Relaxed structures from a DFT study of interstitial O in amorphous In2O3

They can include metastable forms and reference structures, such as a clean host or a free molecule. Learned potentials proposed many of the starting structures, and made any amorphous part.

A periodic cell (72 In and 109 O atoms), relaxed in r2SCAN:
181
Lattice="13.4625 0 0 0 13.4625 0 0 0 13.4625" pbc="T T T"
In 0.383 2.932 0.099
In 5.272 3.254 0.145
O 11.823 6.838 0.161
O 12.483 9.555 0.309
O 9.471 4.724 0.362
O 7.289 7.223 0.359
In 7.012 13.362 0.536
In 4.955 10.412 0.638
O 1.107 7.231 0.683
O 2.829 10.651 0.743
In 5.328 6.739 0.818
In 12.434 0.046 0.878
O 5.405 1.199 0.885
O 12.5 4.186 1.028
O 8.301 1.571 1.099
O 11.014 1.649 1.062
O 2.169 3.867 1.172
In 8.582 10.436 1.152
O 0.269 11.879 1.198
In 10.895 8.281 1.278
O 6.673 4.136 1.43
O 2.937 0.185 1.619
In 8.138 5.782 1.606
O 3.441 6.391 1.654
O 3.404 3.215 1.762
In 12.982 6.068 1.789
In 2.68 8.425 1.786
O 5.782 12.008 1.804
O 8.423 12.356 1.826
O 0.182 1.767 1.911
In 9.714 0.425 2.35
In 12.81 10.198 2.378
In 2.07 11.772 2.392
O 9.63 7.101 2.509
O 4.659 9.25 2.547
In 11.855 2.861 2.635
O 10.523 10.03 2.592
In 7.81 2.858 2.691
In 4.745 0.212 2.788
O 6.24 6.413 2.791
O 12.552 7.987 2.833
In 1.989 1.715 2.929
O 1.351 9.748 2.885
O 11.505 12.966 2.889
In 2.883 4.983 3.041
O 7.738 9.742 2.954
O 0.969 5.831 3.245
O 9.777 2.189 3.521
O 8.366 4.786 3.55
O 11.935 4.792 3.589
In 6.272 8.306 3.573
In 7.008 11.651 3.699
O 1.301 13.297 3.703
O 3.663 11.773 3.795
O 6.455 0.202 3.911
O 6.285 2.93 4.046
O 2.743 7.922 4.118
In 9.473 8.555 4.089
O 1.889 3.423 4.278
In 0.657 7.832 4.286
O 3.596 1.256 4.354
In 10.127 5.426 4.366
O 12.793 11.147 4.393
In 10.673 11.489 4.401
O 12.465 2.036 4.53
In 6.351 4.99 4.452
O 4.22 4.979 4.619
In 3.854 9.756 4.6
O 8.782 12.343 4.633
In 12.934 13.426 4.61
In 0.201 4.566 4.855
O 7.751 7.809 4.999
O 5.863 10.603 5.227
O 10.616 7.129 5.311
In 2.788 12.932 5.288
O 5.071 8.029 5.391
In 6.54 1.527 5.529
O 10.16 9.87 5.58
In 10.668 1.933 5.667
O 1.196 6.286 5.771
In 3.475 6.622 5.77
In 3.249 3.009 5.895
O 11.178 13.136 5.856
O 10.26 4.047 6.019
O 13.22 8.684 6.06
O 2.415 10.35 6.069
O 8.595 1.657 6.243
In 0.282 10.715 6.292
O 0.907 12.762 6.302
O 6.834 4.481 6.476
In 6.779 8.807 6.547
In 8.677 12.901 6.638
O 13.089 4.078 6.715
O 4.979 2.222 6.805
In 11.159 8.499 6.771
O 6.635 13.361 6.969
O 1.931 1.89 7.128
O 3.898 12.791 7.088
O 3.722 4.824 7.205
In 8.583 3.768 7.294
In 5.712 11.488 7.283
O 7.672 10.624 7.41
In 11.461 4.997 7.598
In 0.678 7.208 7.588
O 2.935 7.516 7.574
O 11.554 1.692 7.652
O 4.966 9.647 7.924
In 0.089 2.482 8.03
O 12.073 6.974 8.042
In 2.89 9.627 7.992
In 5.456 3.949 8.07
O 12.589 11.091 8.058
In 11.684 13.059 8.12
In 2.019 13.353 8.101
O 6.976 7.643 8.219
O 9.551 5.445 8.27
O 9.679 12.441 8.337
In 5.149 0.648 8.398
O 10.079 8.766 8.573
O 1.049 8.926 8.715
O 0.156 0.294 8.88
O 1.095 5.586 8.891
O 8.943 2.69 9.006
In 3.083 5.926 9.012
In 9.058 10.517 9.039
O 2.2 11.39 9.136
O 12.146 3.84 9.232
O 5.879 2.245 9.368
O 6.892 4.777 9.433
In 8.197 6.47 9.399
O 5.582 12.246 9.506
O 3.37 0.644 9.616
In 5.792 8.608 9.647
In 0.207 10.415 9.832
O 4.048 4.288 9.934
In 11.236 7.636 9.915
In 10.739 2.474 9.988
O 0.992 2.619 10.053
O 4.33 7.115 10.204
O 11.369 0.507 10.345
O 7.515 9.747 10.426
In 3.023 2.554 10.496
In 7.502 2.766 10.484
In 0.168 4.681 10.492
In 3.685 11.979 10.541
O 4.504 9.942 10.814
O 9.959 11.187 10.833
In 0.016 0.365 10.919
O 6.833 7.131 10.98
O 12.267 9.102 10.965
In 5.59 5.382 11.083
O 12.408 6.3 11.102
O 9.582 6.947 11.1
In 6.54 11.358 11.345
O 13.142 11.744 11.41
O 9.069 1.721 11.541
In 9.772 13.148 11.544
O 1.872 6.851 11.555
In 3.232 8.433 11.566
O 1.438 9.561 11.686
O 11.097 3.554 11.82
O 2.236 12.843 11.898
O 6.584 3.718 12.025
O 1.184 4.274 12.242
In 8.01 8.362 12.187
O 7.765 12.804 12.169
In 11.356 10.592 12.274
O 3.73 2.264 12.398
In 10.789 5.539 12.361
In 0.049 7.884 12.356
O 4.897 12.172 12.483
O 13.446 1.08 12.785
O 4.518 5.284 12.926
In 1.232 11.24 12.867
In 3.693 0.35 13.147
In 2.411 5.679 13.224
O 6.918 10.111 13.224
O 10.885 12.457 13.25
In 9.707 2.729 13.263
O 9.654 9.264 13.266
O 4.197 8.398 13.46

A periodic cell (72 In and 109 O atoms), relaxed in HSE06:
181
Lattice="13.4625 0 0 0 13.4625 0 0 0 13.4625" pbc="T T T"
O 4.183 8.397 0.018
In 0.347 2.953 0.107
In 5.292 3.248 0.128
O 11.819 6.834 0.161
O 9.452 4.738 0.334
O 7.259 7.197 0.334
O 12.445 9.555 0.313
In 7.021 13.365 0.554
O 1.101 7.23 0.693
In 4.954 10.413 0.662
In 5.312 6.731 0.82
O 2.846 10.672 0.752
In 12.448 0.052 0.874
O 5.414 1.197 0.884
O 8.312 1.574 1.102
O 11.026 1.659 1.064
O 2.164 3.868 1.147
O 12.493 4.189 1.086
In 8.555 10.429 1.168
O 0.272 11.877 1.179
In 10.883 8.287 1.259
O 6.681 4.125 1.424
O 2.951 0.183 1.621
In 8.137 5.792 1.594
O 3.434 6.383 1.658
O 3.346 3.222 1.759
In 12.99 6.08 1.787
In 2.678 8.418 1.797
O 5.792 12.011 1.815
O 8.443 12.361 1.814
O 0.192 1.769 1.902
In 9.732 0.43 2.328
In 12.799 10.193 2.369
In 2.061 11.774 2.392
O 9.594 7.147 2.463
O 4.651 9.25 2.562
O 10.521 10.023 2.592
In 11.866 2.85 2.658
In 7.834 2.87 2.683
In 4.742 0.201 2.788
O 6.25 6.415 2.788
O 12.555 7.978 2.832
O 1.337 9.753 2.848
In 1.985 1.709 2.93
O 11.5 12.953 2.872
In 2.868 4.977 3.041
O 7.707 9.754 2.954
O 0.961 5.821 3.252
O 9.771 2.176 3.514
O 8.38 4.8 3.539
O 11.936 4.76 3.643
In 6.258 8.3 3.578
In 6.999 11.644 3.727
O 1.293 13.297 3.697
O 3.633 11.769 3.807
O 6.417 0.173 3.947
O 6.331 2.913 4.049
O 2.719 7.943 4.112
In 9.459 8.535 4.074
O 3.579 1.251 4.339
O 1.893 3.426 4.297
In 0.644 7.834 4.286
In 6.347 4.964 4.433
In 10.131 5.367 4.409
O 12.787 11.141 4.387
In 10.665 11.473 4.398
O 12.445 1.993 4.523
O 4.23 5.028 4.588
In 3.846 9.766 4.606
In 12.928 13.401 4.595
O 8.771 12.299 4.665
In 0.212 4.581 4.878
O 7.731 7.859 5.004
O 10.569 7.103 5.295
O 5.847 10.617 5.251
In 2.782 12.948 5.288
O 5.054 8.053 5.387
In 6.556 1.515 5.535
O 10.181 9.834 5.547
In 10.674 1.898 5.678
In 3.468 6.64 5.745
O 1.189 6.307 5.769
O 11.189 13.116 5.838
In 3.233 2.98 5.911
O 10.268 4.006 6.051
O 13.202 8.686 6.055
O 2.4 10.319 6.073
O 8.605 1.628 6.258
In 0.28 10.712 6.288
O 0.921 12.749 6.301
O 6.852 4.457 6.46
In 6.762 8.826 6.553
O 13.099 4.091 6.735
In 11.142 8.457 6.746
In 8.661 12.876 6.653
O 4.979 2.214 6.783
O 6.632 13.355 6.984
O 1.92 1.862 7.113
O 3.889 12.791 7.087
O 3.735 4.804 7.179
In 8.59 3.764 7.305
In 5.702 11.492 7.298
O 7.66 10.631 7.436
O 11.604 1.668 7.628
In 11.461 4.976 7.63
In 0.676 7.221 7.584
O 2.944 7.509 7.554
O 4.961 9.656 7.941
In 0.108 2.488 8.038
In 5.47 3.939 8.047
O 12.069 6.961 8.032
In 2.894 9.621 7.983
O 12.65 11.136 8.073
In 11.705 13.062 8.102
In 2.012 13.34 8.113
O 9.541 5.466 8.238
O 6.997 7.684 8.232
O 9.713 12.411 8.307
In 5.143 0.645 8.393
O 10.131 8.805 8.564
O 1.058 8.936 8.697
O 0.177 0.328 8.932
O 1.12 5.658 8.912
O 8.978 2.737 9.033
In 3.113 5.917 8.969
In 9.062 10.515 9.047
O 2.217 11.385 9.145
O 5.942 2.237 9.305
O 12.147 3.833 9.254
O 6.885 4.787 9.418
In 8.189 6.466 9.388
O 5.572 12.252 9.519
O 3.379 0.657 9.602
In 5.791 8.613 9.656
In 0.227 10.401 9.835
O 4.072 4.285 9.907
In 11.245 7.648 9.907
In 10.749 2.487 10.034
O 1.067 2.75 9.984
O 4.324 7.113 10.195
O 11.344 0.514 10.349
O 7.508 9.762 10.446
In 3.049 2.556 10.484
In 7.509 2.773 10.475
In 0.194 4.716 10.477
In 3.693 11.972 10.545
O 4.498 9.929 10.821
O 9.956 11.2 10.838
In 13.413 0.303 10.948
O 6.835 7.131 10.97
O 12.277 9.101 10.968
In 5.584 5.387 11.071
O 12.403 6.31 11.094
O 9.587 6.947 11.07
In 6.536 11.364 11.364
O 13.159 11.713 11.416
O 9.063 1.729 11.558
O 1.877 6.865 11.593
In 3.238 8.426 11.579
In 9.759 13.152 11.558
O 1.443 9.553 11.705
O 11.081 3.572 11.84
O 2.259 12.827 11.909
O 6.565 3.716 11.993
In 7.984 8.365 12.194
O 7.761 12.801 12.189
O 1.112 4.319 12.278
In 10.78 5.559 12.347
In 11.355 10.595 12.267
O 3.76 2.248 12.378
In 0.052 7.878 12.361
O 4.899 12.172 12.481
O 13.438 1.103 12.769
O 4.516 5.28 12.922
In 1.263 11.235 12.87
In 3.704 0.347 13.15
In 2.405 5.675 13.232
O 6.898 10.108 13.24
O 10.924 12.479 13.214
In 9.713 2.743 13.273
O 9.619 9.271 13.271

A periodic cell (72 In and 108 O atoms), relaxed in r2SCAN:
180
Lattice="13.4625 0 0 0 13.4625 0 0 0 13.4625" pbc="T T T"
In 5.391 3.238 0.02
O 11.807 6.826 0.164
In 0.688 2.913 0.289
O 7.286 7.189 0.317
O 12.481 9.545 0.294
O 9.511 4.705 0.424
In 6.974 13.351 0.529
In 4.948 10.397 0.634
O 1.111 7.244 0.67
O 2.839 10.649 0.719
In 12.449 0.086 0.846
In 5.33 6.695 0.808
O 5.388 1.235 0.897
O 10.967 1.656 0.993
O 12.638 4.145 1.009
O 8.251 1.579 1.058
In 8.572 10.457 1.124
O 0.263 11.886 1.179
In 10.89 8.287 1.271
O 6.635 4.152 1.413
O 2.495 3.263 1.531
O 2.935 0.171 1.611
In 8.152 5.794 1.596
O 3.416 6.281 1.609
In 12.976 6.051 1.771
In 2.672 8.386 1.792
O 5.77 12.005 1.798
O 8.406 12.364 1.831
O 0.083 1.667 1.974
In 9.711 0.438 2.286
In 12.804 10.216 2.362
In 2.07 11.76 2.375
O 9.619 7.12 2.507
O 4.652 9.226 2.524
In 11.815 2.869 2.573
O 10.531 10.038 2.582
In 7.812 2.867 2.665
In 4.731 0.206 2.792
O 6.241 6.424 2.765
O 12.553 7.98 2.812
In 1.948 1.692 2.94
In 2.808 4.796 2.931
O 1.34 9.753 2.855
O 7.739 9.752 2.93
O 11.481 12.975 2.881
O 0.971 5.776 3.213
O 9.765 2.196 3.474
O 8.346 4.793 3.537
O 11.904 4.8 3.541
In 6.283 8.313 3.553
In 7.014 11.652 3.694
O 1.303 13.262 3.711
O 3.669 11.759 3.776
O 6.441 0.188 3.912
O 6.273 2.913 4.007
O 2.713 7.93 4.072
In 9.48 8.583 4.082
In 10.113 5.444 4.348
In 0.627 7.82 4.27
O 3.583 1.241 4.352
O 1.842 3.367 4.356
In 6.306 4.974 4.399
O 12.786 11.17 4.38
In 10.67 11.514 4.392
O 12.442 2.075 4.516
O 4.17 4.947 4.503
In 3.851 9.747 4.579
In 12.918 13.461 4.569
O 8.773 12.332 4.652
In 0.159 4.539 4.835
O 7.757 7.835 4.984
O 5.864 10.592 5.222
O 10.62 7.146 5.288
O 5.055 8.013 5.35
In 2.785 12.893 5.287
In 6.551 1.528 5.507
O 10.18 9.887 5.578
In 10.678 1.954 5.67
O 1.149 6.286 5.736
In 3.441 6.591 5.671
In 3.242 2.985 5.896
O 11.186 13.171 5.859
O 10.28 4.07 6.006
O 2.413 10.388 6.037
O 13.222 8.705 6.055
O 8.604 1.676 6.211
In 0.267 10.743 6.273
O 0.902 12.789 6.312
O 6.831 4.498 6.42
In 6.762 8.815 6.524
In 8.702 12.929 6.641
O 13.101 4.075 6.721
O 4.999 2.231 6.79
In 11.158 8.495 6.764
O 6.655 13.377 6.969
O 3.738 4.841 7.136
O 3.914 12.794 7.08
O 1.964 1.906 7.19
In 8.585 3.813 7.251
In 5.729 11.499 7.278
O 7.676 10.623 7.413
O 2.927 7.527 7.481
In 11.493 4.986 7.625
In 0.683 7.215 7.568
O 11.561 1.725 7.685
O 4.963 9.659 7.913
In 5.467 3.971 8.025
O 12.086 6.978 8.037
In 2.888 9.634 7.95
In 0.128 2.517 8.071
O 12.615 11.122 8.066
In 11.713 13.085 8.134
In 2.025 13.358 8.103
O 6.977 7.654 8.194
O 9.576 5.454 8.258
O 9.702 12.455 8.337
In 5.165 0.657 8.382
O 10.083 8.754 8.574
O 1.072 8.926 8.714
O 0.181 0.345 8.917
O 8.954 2.683 8.93
O 1.124 5.608 8.893
In 3.114 5.964 8.938
In 9.076 10.522 9.026
O 2.223 11.393 9.129
O 12.214 3.86 9.275
O 5.829 2.274 9.385
O 6.921 4.793 9.365
In 8.226 6.503 9.364
O 5.607 12.256 9.498
O 3.393 0.638 9.607
In 5.811 8.637 9.628
In 0.236 10.429 9.828
In 10.753 2.477 9.92
O 4.085 4.341 9.88
In 11.267 7.63 9.914
O 1.076 2.694 10.072
O 4.327 7.161 10.165
O 11.396 0.531 10.371
In 3.116 2.571 10.443
In 7.525 2.773 10.406
O 7.538 9.752 10.421
In 3.709 12.002 10.533
In 0.273 4.706 10.553
O 4.549 9.971 10.842
O 9.992 11.192 10.812
O 6.851 7.146 10.938
In 0.041 0.403 10.96
In 5.627 5.411 11.027
O 12.285 9.108 10.952
O 12.441 6.287 11.124
O 9.599 6.959 11.09
In 6.542 11.348 11.347
O 13.159 11.764 11.406
O 9.011 1.671 11.49
O 1.858 6.881 11.517
In 3.236 8.463 11.536
In 9.781 13.146 11.532
O 10.921 3.588 11.736
O 1.449 9.583 11.673
O 2.259 12.857 11.889
O 6.715 3.787 11.972
In 8.018 8.361 12.175
O 7.808 12.724 12.223
O 3.854 2.258 12.331
O 1.342 4.257 12.332
In 11.374 10.605 12.263
In 10.774 5.54 12.355
In 0.046 7.907 12.358
O 4.927 12.214 12.487
O 0.097 1.143 12.817
O 4.557 5.261 12.87
In 1.247 11.261 12.858
In 3.694 0.372 13.149
In 9.634 2.726 13.201
In 2.465 5.764 13.172
O 6.895 10.08 13.222
O 10.906 12.468 13.239
O 9.651 9.274 13.258
O 4.161 8.342 13.457

A periodic cell (72 In and 109 O atoms, charge -1, net moment 1 μB), relaxed in r2SCAN:
181
Lattice="13.4625 0 0 0 13.4625 0 0 0 13.4625" pbc="T T T"
O 11.807 6.872 0.214
In 5.072 3.255 0.305
O 12.467 9.595 0.322
O 7.354 7.227 0.384
In 4.985 10.426 0.609
In 6.98 13.332 0.555
O 9.616 4.661 0.733
O 1.123 7.291 0.679
In 5.362 6.819 0.783
O 2.854 10.633 0.755
In 12.579 0.102 0.874
O 5.403 1.197 0.923
O 11.199 1.701 0.924
O 12.557 4.361 0.909
O 8.232 1.57 1.11
In 8.586 10.435 1.188
O 0.318 11.882 1.192
O 6.914 4.022 1.286
In 10.885 8.323 1.29
O 2.989 0.153 1.588
O 3.45 6.401 1.6
O 3.33 3.341 1.672
In 8.187 5.87 1.738
O 0.296 1.993 1.777
In 13.039 6.172 1.832
In 2.697 8.465 1.779
O 8.468 12.379 1.799
O 5.808 11.983 1.856
In 9.858 0.468 1.984
In 12.839 10.226 2.375
In 2.098 11.798 2.396
In 11.853 2.945 2.486
O 4.695 9.232 2.529
O 9.675 7.152 2.607
O 10.522 10.049 2.597
In 4.772 0.223 2.795
In 2.112 1.832 2.759
In 7.925 2.819 2.824
O 6.25 6.377 2.772
O 11.546 12.986 2.828
O 12.596 8.03 2.885
O 1.382 9.779 2.903
In 2.999 4.916 2.989
O 7.742 9.728 2.981
O 1.07 5.768 3.194
O 9.848 2.131 3.418
O 11.962 4.855 3.506
O 8.377 4.81 3.643
In 6.273 8.285 3.596
O 1.337 13.426 3.623
In 7.006 11.646 3.726
O 3.651 11.795 3.835
O 6.465 0.202 3.941
O 6.298 2.957 4.033
O 2.774 7.935 4.091
In 9.487 8.608 4.169
O 3.651 1.304 4.317
O 1.94 3.423 4.286
In 0.701 7.854 4.317
O 12.828 11.191 4.339
In 10.68 11.55 4.333
O 12.509 2.131 4.394
In 10.184 5.492 4.364
In 12.969 0.042 4.518
In 6.383 5 4.531
O 4.268 5.029 4.622
In 3.857 9.776 4.609
O 8.748 12.234 4.698
In 0.221 4.526 4.789
O 7.751 7.819 5.032
O 5.85 10.6 5.248
In 2.788 13.058 5.262
O 10.63 7.159 5.396
O 5.074 8.024 5.404
In 6.497 1.538 5.535
In 10.696 1.94 5.521
O 10.261 9.925 5.576
O 1.199 6.296 5.749
O 11.208 13.157 5.722
In 3.457 6.627 5.759
In 3.22 3.019 5.911
O 10.282 4.042 5.947
O 13.267 8.697 6.09
O 2.408 10.286 6.081
O 8.598 1.658 6.153
In 0.31 10.746 6.219
O 0.923 12.795 6.25
O 6.858 4.419 6.518
In 6.761 8.81 6.59
In 8.654 12.918 6.636
O 13.105 4.173 6.678
O 4.939 2.222 6.797
In 11.223 8.573 6.822
O 6.622 13.379 6.989
O 1.896 1.892 7.116
O 3.881 12.809 7.082
O 3.712 4.813 7.21
In 8.649 3.681 7.26
In 5.699 11.498 7.289
O 11.672 1.662 7.41
In 11.428 5.043 7.545
O 7.661 10.632 7.452
In 0.672 7.166 7.615
O 2.922 7.482 7.58
O 4.954 9.654 7.941
In 11.72 13.082 7.946
In 0.048 2.538 7.986
In 2.868 9.591 8.006
O 12.619 11.087 7.988
In 5.448 3.945 8.071
O 12.072 6.987 8.091
In 1.988 13.366 8.106
O 9.491 5.439 8.19
O 6.951 7.629 8.254
O 9.753 12.439 8.263
In 5.113 0.667 8.406
O 10.174 8.863 8.603
O 1.07 8.857 8.812
O 0.104 0.271 8.864
O 1.077 5.544 8.946
O 9.073 2.597 8.959
In 3.063 5.89 9.027
O 12.097 3.869 9.143
In 9.097 10.564 9.064
O 2.182 11.386 9.101
O 5.989 2.248 9.269
In 8.197 6.454 9.423
O 6.86 4.79 9.483
O 5.597 12.269 9.52
O 3.346 0.678 9.611
In 5.78 8.61 9.684
In 0.18 10.414 9.806
O 0.948 2.612 10.026
O 4.058 4.253 9.952
In 11.221 7.598 9.983
O 4.289 7.1 10.204
In 10.732 2.76 10.274
O 11.291 0.715 10.406
In 7.582 2.866 10.355
O 7.509 9.786 10.423
In 3.715 11.934 10.485
In 2.937 2.578 10.575
In 0.127 4.623 10.561
O 4.45 9.928 10.793
In 13.328 0.412 10.878
O 9.905 11.336 10.884
O 6.751 7.144 11.044
O 9.454 7.163 10.985
O 12.23 9.129 10.979
In 5.569 5.372 11.102
O 12.382 6.266 11.211
In 6.657 11.443 11.345
O 9.488 4.381 11.368
O 13.13 11.762 11.382
In 3.182 8.435 11.537
O 1.836 6.843 11.565
In 9.813 13.33 11.647
O 9.102 1.988 11.688
O 1.396 9.551 11.706
O 12.143 3.456 11.816
O 2.391 12.707 11.896
O 6.594 3.573 12.082
O 7.785 12.997 12.136
In 8.046 8.371 12.161
O 1.496 4.14 12.292
In 11.328 10.649 12.272
O 3.84 2.185 12.351
In 0.001 7.901 12.362
O 5.058 12.165 12.558
In 11.13 5.103 12.739
O 0.304 0.902 12.768
In 1.241 11.25 12.85
O 4.574 5.281 12.953
In 3.741 0.299 13.123
In 8.388 3.287 13.235
In 2.438 5.733 13.219
O 6.968 10.141 13.219
In 0.147 2.902 13.292
O 9.668 9.305 13.278
O 10.921 12.534 13.296
O 4.215 8.415 13.414

A periodic cell (72 In and 109 O atoms, charge -1, net moment 1 μB), relaxed in HSE06:
181
Lattice="13.4625 0 0 0 13.4625 0 0 0 13.4625" pbc="T T T"
O 11.819 6.863 0.232
In 5.061 3.249 0.302
O 7.334 7.203 0.349
O 12.434 9.587 0.323
In 4.984 10.43 0.621
In 7.007 13.341 0.583
O 9.576 4.674 0.684
O 1.122 7.296 0.696
In 5.353 6.817 0.775
O 2.867 10.646 0.758
In 12.557 0.072 0.857
O 5.412 1.183 0.911
O 12.533 4.353 0.943
O 11.217 1.674 0.987
O 8.245 1.575 1.138
In 8.564 10.43 1.188
O 0.316 11.873 1.172
O 6.905 4.009 1.288
In 10.874 8.323 1.269
O 3.005 0.148 1.586
O 3.451 6.396 1.6
O 3.371 3.326 1.711
In 8.184 5.883 1.721
O 0.334 2.015 1.774
In 13.054 6.168 1.842
In 2.697 8.464 1.784
O 8.5 12.379 1.782
O 5.827 11.985 1.858
In 9.858 0.482 2.048
In 12.833 10.209 2.367
In 2.091 11.799 2.387
In 11.905 2.922 2.518
O 4.689 9.233 2.534
O 9.661 7.169 2.57
O 10.528 10.027 2.599
In 4.772 0.208 2.789
In 2.127 1.826 2.768
In 7.943 2.846 2.823
O 6.27 6.392 2.76
O 11.536 12.949 2.825
O 12.613 8.012 2.893
O 1.373 9.785 2.868
In 3.014 4.909 2.994
O 7.722 9.74 2.973
O 1.085 5.742 3.193
O 9.839 2.137 3.445
O 11.984 4.824 3.548
O 8.389 4.831 3.632
In 6.263 8.287 3.592
O 1.336 13.415 3.614
In 7.007 11.64 3.748
O 3.629 11.783 3.834
O 6.437 0.179 3.963
O 6.343 2.952 4.056
O 2.752 7.959 4.092
In 9.477 8.585 4.147
O 3.639 1.282 4.307
O 1.966 3.43 4.32
In 0.693 7.87 4.325
O 12.83 11.171 4.339
In 10.68 11.524 4.339
O 12.497 2.072 4.394
In 10.201 5.444 4.381
In 12.968 0.005 4.497
In 6.392 4.99 4.526
O 4.298 5.108 4.595
In 3.856 9.786 4.61
O 8.753 12.221 4.711
In 0.257 4.556 4.817
O 7.732 7.866 5.029
O 5.842 10.623 5.264
In 2.789 13.047 5.258
O 10.593 7.137 5.372
O 5.061 8.061 5.394
In 6.516 1.521 5.539
In 10.708 1.918 5.538
O 10.266 9.888 5.546
In 3.455 6.655 5.739
O 11.229 13.134 5.711
O 1.191 6.324 5.751
In 3.204 2.979 5.946
O 10.29 4.016 5.969
O 13.25 8.7 6.093
O 2.401 10.264 6.082
O 8.61 1.636 6.17
In 0.315 10.741 6.219
O 0.942 12.782 6.247
O 6.874 4.42 6.516
In 6.749 8.836 6.585
In 8.649 12.902 6.646
O 13.107 4.169 6.686
O 4.951 2.215 6.781
In 11.204 8.533 6.792
O 6.626 13.375 7.002
O 1.885 1.873 7.13
O 3.879 12.815 7.08
O 3.722 4.787 7.191
In 8.654 3.679 7.264
In 5.694 11.506 7.303
O 11.705 1.638 7.403
O 7.652 10.641 7.466
In 11.43 5.023 7.571
In 0.667 7.178 7.622
O 2.927 7.474 7.564
O 4.949 9.666 7.943
In 11.748 13.071 7.914
In 0.055 2.541 8.006
In 2.875 9.588 7.998
O 12.679 11.125 7.999
In 5.461 3.939 8.055
O 12.063 6.975 8.082
In 1.981 13.356 8.114
O 9.486 5.445 8.177
O 6.95 7.663 8.247
O 9.787 12.412 8.23
In 5.112 0.666 8.406
O 10.226 8.906 8.584
O 1.083 8.869 8.793
O 0.113 0.301 8.903
O 9.076 2.629 8.972
O 1.082 5.603 8.975
In 3.075 5.873 8.991
In 9.101 10.561 9.063
O 2.194 11.386 9.102
O 6.015 2.246 9.237
O 12.097 3.856 9.158
In 8.178 6.463 9.393
O 6.849 4.8 9.479
O 5.583 12.276 9.531
O 3.352 0.686 9.596
In 5.768 8.611 9.682
In 0.196 10.4 9.806
O 4.067 4.25 9.936
O 1.001 2.715 9.993
In 11.217 7.611 9.976
O 4.269 7.091 10.191
In 10.731 2.759 10.289
O 11.261 0.722 10.437
In 7.577 2.88 10.351
O 7.487 9.805 10.427
In 3.715 11.919 10.487
In 2.961 2.567 10.556
In 0.131 4.643 10.57
O 4.416 9.906 10.764
In 13.265 0.348 10.901
O 9.423 7.22 10.919
O 9.893 11.339 10.88
O 6.731 7.15 11.026
O 12.239 9.124 10.978
In 5.554 5.383 11.092
O 12.365 6.275 11.214
O 9.507 4.398 11.351
In 6.654 11.448 11.361
O 13.143 11.73 11.379
In 3.178 8.427 11.541
O 1.826 6.862 11.599
O 9.086 2.013 11.692
O 1.397 9.547 11.722
In 9.79 13.328 11.658
O 12.138 3.471 11.827
O 2.403 12.703 11.901
O 6.589 3.579 12.074
In 8.031 8.367 12.144
O 7.778 12.988 12.162
O 1.45 4.182 12.35
In 11.321 10.64 12.256
O 3.822 2.177 12.352
In -0.001 7.899 12.372
O 5.037 12.139 12.542
O 0.251 0.912 12.757
In 11.146 5.096 12.767
In 1.266 11.246 12.849
O 4.569 5.28 12.948
In 3.756 0.289 13.122
In 8.357 3.273 13.241
In 2.436 5.751 13.23
O 6.952 10.136 13.227
O 10.948 12.526 13.246
In 0.13 2.905 13.302
O 9.639 9.303 13.281
O 4.204 8.414 13.422
